Relaxed structures from a DFT study of these cases:
- the sublimation Zr2(NMe2)6I2(s) → Zr2(NMe2)6I2(g); molecular crystal, 2 formula units per primitive cell
- the sublimation 1/2 Zr2(NMe2)6I2(s) → ZrC6H18IN3(g); molecular crystal, 2 formula units per primitive cell
- solid Zr2(NMe2)6I2; molecular crystal, 2 formula units per primitive cell
- gaseous Zr2(NMe2)6I2; 2 formula units per primitive cell
- gaseous ZrC6H18IN3, the monomer of Zr2(NMe2)6I2; 2 formula units per primitive cell

They can include metastable forms, forms that only their symmetry keeps from distorting, and reference structures, such as a clean host or a free molecule. Many lattices were held, and may come from another functional.

The crystal (ZrC6H18IN3), relaxed in rev-vdW-DF2 with the lattice free:
{"group": "P-1", "cell": {"a": 8.516, "b": 8.762, "c": 17.954, "alpha": 91.46, "beta": 100.57, "gamma": 117.74}, "sites": [["C", "2i", 0.0382, 0.4512, 0.224], ["C", "2i", 0.0616, 0.023, 0.3511], ["C", "2i", 0.0661, 0.2806, 0.1253], ["C", "2i", 0.0925, 0.8876, 0.5718], ["C", "2i", 0.25, 0.3103, 0.8018], ["C", "2i", 0.3088, 0.5801, 0.9985], ["C", "2i", 0.3453, 0.4972, 0.3992], ["C", "2i", 0.3625, 0.9603, 0.7651], ["C", "2i", 0.3959, 0.1702, 0.9611], ["C", "2i", 0.4083, 0.9387, 0.3079], ["C", "2i", 0.4635, 0.7739, 0.4751], ["C", "2i", 0.4947, 0.5849, 0.7902], ["H", "2i", 0.0112, 0.139, 0.4812], ["H", "2i", 0.026, 0.3552, 0.2647], ["H", "2i", 0.0517, 0.9135, 0.3156], ["H", "2i", 0.0548, 0.7632, 0.5959], ["H", "2i", 0.0566, 0.1791, 0.1628], ["H", "2i", 0.0728, 0.7586, 0.9084], ["H", "2i", 0.0989, 0.5799, 0.2582], ["H", "2i", 0.1012, 0.1361, 0.3183], ["H", "2i", 0.1013, 0.5798, 0.8059], ["H", "2i", 0.1484, 0.2787, 0.085], ["H", "2i", 0.1512, 0.3499, 0.7728], ["H", "2i", 0.1741, 0.0584, 0.4019], ["H", "2i", 0.1836, 0.4873, 0.0156], ["H", "2i", 0.1855, 0.1671, 0.7909], ["H", "2i", 0.2064, 0.4825, 0.3862], ["H", "2i", 0.2227, 0.9243, 0.5551], ["H", "2i", 0.2685, 0.8572, 0.7176], ["H", "2i", 0.269, 0.6547, 0.957], ["H", "2i", 0.274, 0.3442, 0.8638], ["H", "2i", 0.2785, 0.9905, 0.7965], ["H", "2i", 0.2907, 0.0798, 0.9125], ["H", "2i", 0.3016, 0.8264, 0.327], ["H", "2i", 0.3293, 0.7707, 0.4622], ["H", "2i", 0.3304, 0.2265, 0.9927], ["H", "2i", 0.3442, 0.0048, 0.2724], ["H", "2i", 0.3562, 0.5036, 0.9679], ["H", "2i", 0.3567, 0.43, 0.4498], ["H", "2i", 0.3603, 0.4282, 0.3507], ["H", "2i", 0.3856, 0.3445, 0.2343], ["H", "2i", 0.3902, 0.6214, 0.7651], ["H", "2i", 0.4292, 0.0894, 0.5141], ["H", "2i", 0.4362, 0.9071, 0.8041], ["H", "2i", 0.4376, 0.0931, 0.0002], ["H", "2i", 0.4639, 0.3715, 0.1474], ["H", "2i", 0.4705, 0.7147, 0.5285], ["H", "2i", 0.4987, 0.9685, 0.6408], ["I", "2i", 0.1548, 0.8598, 0.1088], ["I", "2i", 0.1652, 0.4578, 0.6098], ["N", "2i", 0.1081, 0.0231, 0.6259], ["N", "2i", 0.1455, 0.4499, 0.17], ["N", "2i", 0.4214, 0.3954, 0.7746], ["N", "2i", 0.4494, 0.6961, 0.0635], ["N", "2i", 0.4831, 0.6799, 0.4128], ["N", "2i", 0.4915, 0.1161, 0.7359], ["Zr", "2i", 0.3454, 0.2488, 0.6599], ["Zr", "2i", 0.3618, 0.6802, 0.1626]]}

A free molecule (12 C, 36 H, 2 I, 6 N and 2 Zr atoms), relaxed in rev-vdW-DF2:
58
pbc="F F F"
H 0.59 -2.797 3.327
H 2.158 -2.331 4.04
H 2.029 -3.768 2.965
H 3.66 -2.982 1.359
H 3.998 -1.583 2.424
H 3.555 -1.319 0.718
H -0.938 -1.274 3.766
H -2.112 -2.602 3.506
H -2.641 -0.898 3.413
H 2.83 1.742 -1.963
H 2.475 3.387 -2.555
H 2.565 2.017 -3.703
H -2.433 1.051 -3.109
H -3.818 0.471 -2.154
H -3.582 2.225 -2.396
H -1.657 -1.169 -1.929
H -0.421 -2.313 -2.532
H -0.529 -0.658 -3.217
H -0.949 0.996 2.437
H 0.267 2.303 2.562
H 0.634 0.665 3.197
H -2.444 -1.897 -0.124
H -3.531 -1.281 1.149
H -2.977 -2.989 1.172
H 2.458 -0.707 -1.061
H 1.859 -0.412 -2.711
H 1.839 -2.074 -2.025
H -1.058 2.766 -3.236
H 0.175 2.486 -4.495
H 0.276 3.92 -3.415
H -2.439 1.574 1.077
H -3.836 0.793 0.287
H -3.553 2.557 0.101
H 2.566 1.039 0.081
H 2.67 0.711 1.828
H 2.184 2.34 1.241
I 0.274 -4.188 -0.171
I -0.215 4.192 0.16
N 1.947 -1.895 1.966
N -1.512 -1.563 1.75
N 0.812 2.078 -2.504
N -2.242 1.315 -1.018
C 1.672 -2.731 3.128
C 3.349 -1.944 1.6
C -1.809 -1.589 3.171
C 2.231 2.313 -2.688
C -3.049 1.267 -2.223
C -0.622 -1.255 -2.286
C 0.125 1.222 2.383
N 0.328 -0.769 -1.27
N 0.679 0.835 1.074
C -2.669 -1.948 0.953
C 1.688 -1.003 -1.793
C 0.019 2.843 -3.457
C -3.056 1.569 0.164
C 2.094 1.253 1.055
Zr 0.303 -1.5 0.816
Zr -0.218 1.505 -0.833

A free molecule (6 C, 18 H, 1 I, 3 N and 1 Zr atoms), relaxed in rev-vdW-DF2:
29
pbc="F F F"
H -0.57 -2.616 1.197
H 1.011 -3.163 1.835
H 0.565 -3.499 0.14
H 1.445 -0.506 -2.502
H 0.355 0.502 -3.494
H 1.968 1.118 -3.044
H -2.583 1.181 -0.733
H -3.297 1.684 0.83
H -3.54 0.021 0.228
H 2.894 -0.593 -0.085
H 2.652 -2.268 -0.656
H 3.089 -1.946 1.054
H -0.317 2.859 -0.681
H -0.731 2.526 -2.386
H 0.899 3.136 -1.949
H -0.866 -0.321 2.808
H -2.492 -0.907 2.36
H -2.263 0.77 2.954
I 1.834 2.084 2.188
N 1.073 -1.48 0.54
N 0.547 1.089 -1.466
N -1.591 0.424 0.96
C 0.494 -2.744 0.948
C 1.106 0.525 -2.679
C -2.805 0.848 0.291
C 2.486 -1.582 0.199
C 0.081 2.459 -1.634
C -1.819 -0.028 2.327
Zr 0.376 0.427 0.449
